Relaxed crystal structures

CsBiSe2 (C2/c), relaxed in r2SCAN+rVV10:
{"group": "C2/c", "cell": {"a": 9.495, "b": 10.516, "c": 7.443, "beta": 119.32}, "sites": [["Cs", "4e", 0, 0.6401, 0.25], ["Bi", "4e", 0, 0.0715, 0.25], ["Se", "8f", 0.2021, 0.9147, 0.2057]]}

Cs3YBi2Se6 (C2/m), relaxed in r2SCAN+rVV10:
{"group": "C2/m", "cell": {"a": 7.424, "b": 12.853, "c": 8.672, "beta": 106.56}, "sites": [["Y", "2a", 0, 0, 0], ["Bi", "4g", 0, 0.3336, 0], ["Cs", "2d", 0, 0.5, 0.5], ["Cs", "4h", 0, 0.1694, 0.5], ["Se", "4i", 0.7375, 0, 0.1919], ["Se", "8j", 0.2267, 0.1632, 0.1908]]}

Cs3LaBi2Se6 (C2/m), relaxed in r2SCAN+rVV10:
{"group": "C2/m", "cell": {"a": 7.547, "b": 13.078, "c": 8.704, "beta": 106.82}, "sites": [["La", "2a", 0, 0, 0], ["Bi", "4g", 0, 0.3334, 0], ["Cs", "2d", 0, 0.5, 0.5], ["Cs", "4h", 0, 0.1662, 0.5], ["Se", "4i", 0.7255, 0, 0.1937], ["Se", "8j", 0.234, 0.1695, 0.194]]}

K3LaBi2Se6 (C2/m), relaxed in r2SCAN+rVV10:
{"group": "C2/m", "cell": {"a": 7.468, "b": 12.935, "c": 7.995, "beta": 108.14}, "sites": [["La", "2a", 0, 0, 0], ["Bi", "4g", 0, 0.3333, 0], ["K", "2d", 0, 0.5, 0.5], ["K", "4h", 0, 0.1668, 0.5], ["Se", "4i", 0.7331, 0, 0.2162], ["Se", "8j", 0.2415, 0.1695, 0.2159]]}

Na3LaBi2Se6 (C2/m), relaxed in r2SCAN+rVV10:
{"group": "C2/m", "cell": {"a": 7.337, "b": 12.707, "c": 7.352, "beta": 109.4}, "sites": [["La", "2a", 0, 0, 0], ["Bi", "4g", 0, 0.3335, 0], ["Na", "2d", 0, 0.5, 0.5], ["Na", "4h", 0, 0.1689, 0.5], ["Se", "4i", 0.7418, 0, 0.2441], ["Se", "8j", 0.2503, 0.1699, 0.2419]]}

NaSrBiSe3 (C2/m), relaxed in r2SCAN:
{"group": "C2/m", "cell": {"a": 7.48, "b": 12.799, "c": 7.556, "beta": 109.64}, "sites": [["Sr", "2a", 0, 0, 0], ["Bi", "4g", 0, 0.3334, 0], ["Sr", "2d", 0, 0.5, 0.5], ["Na", "4h", 0, 0.1684, 0.5], ["Se", "4i", 0.7369, 0, 0.2391], ["Se", "8j", 0.2565, 0.1734, 0.2403]]}

Na3AcBi2Se6 (C2/m), relaxed in r2SCAN+rVV10:
{"group": "C2/m", "cell": {"a": 7.407, "b": 12.842, "c": 7.388, "beta": 109.54}, "sites": [["Ac", "2a", 0, 0, 0], ["Bi", "4g", 0, 0.3329, 0], ["Na", "2d", 0, 0.5, 0.5], ["Na", "4h", 0, 0.1677, 0.5], ["Se", "4i", 0.7354, 0, 0.2469], ["Se", "8j", 0.2546, 0.1738, 0.2438]]}

Na3AcBi2Se4S2 (C2/m), relaxed in r2SCAN:
{"group": "C2/m", "cell": {"a": 7.354, "b": 12.732, "c": 7.359, "beta": 109.38}, "sites": [["Ac", "2a", 0, 0, 0], ["Bi", "4g", 0, 0.337, 0], ["Na", "2d", 0, 0.5, 0.5], ["Na", "4h", 0, 0.1606, 0.5], ["S", "4i", 0.7329, 0, 0.2322], ["Se", "8j", 0.2549, 0.175, 0.2464]]}

KNa2AcBi2Se6 (C2/m), relaxed in r2SCAN+rVV10:
{"group": "C2/m", "cell": {"a": 7.472, "b": 12.92, "c": 7.663, "beta": 109.93}, "sites": [["Ac", "2a", 0, 0, 0], ["Bi", "4g", 0, 0.3335, 0], ["K", "2d", 0, 0.5, 0.5], ["Na", "4h", 0, 0.1674, 0.5], ["Se", "4i", 0.7447, 0, 0.2378], ["Se", "8j", 0.2508, 0.1777, 0.2329]]}
